Relaxed structures: Fd-3m Si(111) on P-3m1 SrMg2As2(0001)

4 cells of Si(111) on 3 of SrMg2As2(0001), with [1-10] along [1-100]; the film is strained by −0.7% and −0.7% in the plane and +0.5% along its normal. The learned potential PET-MAD placed the film on the substrate, for up to three pairs of terminations. DFT then relaxed up to 6 Å on each side of the interface, with the rest of the substrate held and the rest of the film rigid, and the same atoms of each slab alone.

The interface (As18H4Mg18Si64Sr9), relaxed in r2SCAN+rVV10:
113
Lattice="0 7.6245 0 -6.603 -3.8122 0 0 0 60.48" pbc="T T F"
Mg -4.406 -2.538 6.766
Mg -2.205 1.274 6.766
Mg -0.004 5.087 6.766
As -2.204 -1.269 7.352
As -4.405 2.544 7.352
As -0.003 2.544 7.352
Sr -6.602 -3.808 9.363
Sr -4.401 0.004 9.363
Sr -2.2 3.816 9.363
As -4.402 -2.542 11.282
As -2.201 1.271 11.282
As 0 5.083 11.282
Mg -2.201 -1.271 12.088
Mg -4.402 2.541 12.088
Mg 0 2.542 12.088
Mg -4.402 -2.542 13.987
Mg -2.201 1.271 13.987
Mg 0 5.083 13.987
As -2.201 -1.271 14.793
As -4.402 2.541 14.793
As 0 2.542 14.793
Sr -4.402 0 16.732
Sr 0 0 16.732
Sr -2.201 3.812 16.732
As -4.402 -2.542 18.671
As -2.201 1.271 18.671
As 0 5.083 18.671
Mg -2.201 -1.271 19.477
Mg -4.402 2.541 19.477
Mg 0 2.542 19.477
Mg -4.402 -2.542 21.376
Mg -2.201 1.271 21.376
Mg 0 5.083 21.376
As -2.2 -1.26 22.188
As -4.393 2.536 22.188
As -0.009 2.537 22.188
Sr -4.416 0.003 24.142
Sr -6.597 3.798 24.144
Sr -2.189 3.824 24.143
As -4.399 5.083 25.848
As -6.6 1.271 25.964
As -2.197 1.271 26.734
Mg -6.404 -1.196 26.929
Mg -4.559 2.673 26.928
Mg -2.232 6.148 26.929
Si -2.193 1.272 29.179
Si -5.486 -0.649 29.374
Si -5.485 3.194 29.376
Si -2.208 5.084 29.376
Si -1.093 -0.624 30.075
Si -4.385 1.268 30.075
Si -1.099 3.171 30.075
Si -4.392 5.085 30.14
Si -1.086 -0.617 32.444
Si -4.381 1.259 32.445
Si -1.108 3.174 32.445
Si -4.392 5.084 32.497
Si -6.593 1.272 33.219
Si -6.599 -2.53 33.252
Si -3.28 -0.635 33.252
Si -3.299 3.168 33.252
Si -6.593 -2.54 35.6
Si -3.292 -0.634 35.6
Si -6.593 1.273 35.6
Si -3.292 3.179 35.6
Si -5.491 -0.634 36.397
Si -2.19 1.272 36.397
Si -5.491 3.178 36.397
Si -2.19 5.084 36.397
Si -5.493 -0.634 38.751
Si -2.191 1.272 38.751
Si -5.493 3.179 38.751
Si -2.191 5.085 38.751
Si -4.391 1.272 39.547
Si -1.089 3.178 39.547
Si -4.391 5.084 39.547
Si -1.089 6.99 39.547
Si -4.392 1.273 41.901
Si -1.091 3.179 41.901
Si -4.392 5.085 41.901
Si -1.091 6.991 41.901
Si -6.592 -2.54 42.698
Si -3.29 -0.634 42.698
Si -6.592 1.272 42.698
Si -3.29 3.178 42.698
Si -6.593 -2.54 45.051
Si -3.292 -0.634 45.051
Si -6.593 1.273 45.051
Si -3.292 3.179 45.051
Si -5.491 -0.634 45.848
Si -2.19 1.272 45.848
Si -5.491 3.178 45.848
Si -2.19 5.084 45.848
Si -5.493 -0.636 48.194
Si -2.192 1.271 48.194
Si -5.493 3.177 48.194
Si -2.192 5.083 48.194
Si -4.392 1.271 48.989
Si -1.091 3.177 48.989
Si -4.392 5.084 48.989
Si -1.091 6.99 48.989
Si -4.399 -2.54 51.337
Si -1.098 -0.634 51.337
Si -4.399 1.272 51.337
Si -1.098 3.179 51.337
Si -6.6 -2.54 52.103
Si -3.298 -0.634 52.103
Si -6.6 1.272 52.103
Si -3.298 3.179 52.103
H -6.6 -2.537 53.597
H -3.298 -0.631 53.597
H -6.6 1.275 53.597
H -3.298 3.181 53.597

The strained slab of Fd-3m Si(111) alone (H4Si64), relaxed in r2SCAN+rVV10:
68
Lattice="0 7.6245 0 -6.603 -3.8122 0 0 0 38.4" pbc="T T F"
Si -5.492 -0.635 7.144
Si -2.19 1.271 7.144
Si -5.492 3.177 7.143
Si -2.19 5.083 7.143
Si -4.391 1.271 7.772
Si -1.089 3.178 7.772
Si -4.391 5.083 7.772
Si -1.089 6.99 7.772
Si -4.391 1.27 10.147
Si -1.089 3.177 10.147
Si -4.391 5.083 10.146
Si -1.089 6.989 10.147
Si -6.592 -2.542 10.93
Si -3.291 -0.636 10.93
Si -6.592 1.27 10.93
Si -3.291 3.176 10.93
Si -6.595 -2.546 13.291
Si -3.294 -0.64 13.291
Si -6.595 1.267 13.291
Si -3.294 3.173 13.291
Si -5.494 -0.64 14.088
Si -2.192 1.266 14.088
Si -5.494 3.172 14.088
Si -2.192 5.078 14.088
Si -5.495 -0.64 16.441
Si -2.193 1.267 16.441
Si -5.495 3.173 16.441
Si -2.193 5.079 16.441
Si -4.393 1.266 17.238
Si -1.092 3.172 17.238
Si -4.393 5.078 17.238
Si -1.092 6.984 17.238
Si -4.394 1.267 19.591
Si -1.093 3.173 19.591
Si -4.394 5.079 19.591
Si -1.093 6.985 19.591
Si -6.594 -2.546 20.388
Si -3.293 -0.64 20.388
Si -6.594 1.266 20.388
Si -3.293 3.172 20.388
Si -6.595 -2.546 22.741
Si -3.294 -0.64 22.741
Si -6.595 1.267 22.741
Si -3.294 3.173 22.741
Si -5.494 -0.64 23.538
Si -2.192 1.266 23.538
Si -5.494 3.172 23.538
Si -2.192 5.078 23.538
Si -5.495 -0.641 25.885
Si -2.194 1.265 25.885
Si -5.495 3.171 25.885
Si -2.194 5.077 25.885
Si -4.394 1.265 26.68
Si -1.093 3.171 26.68
Si -4.394 5.078 26.68
Si -1.093 6.984 26.68
Si -4.402 1.266 29.027
Si -1.1 3.173 29.027
Si -4.402 5.079 29.027
Si -1.1 6.985 29.027
Si -6.602 -2.546 29.794
Si -3.301 -0.639 29.794
Si -6.602 1.267 29.794
Si -3.301 3.173 29.794
H -6.602 -2.543 31.288
H -3.301 -0.637 31.288
H -6.602 1.269 31.288
H -3.301 3.175 31.288
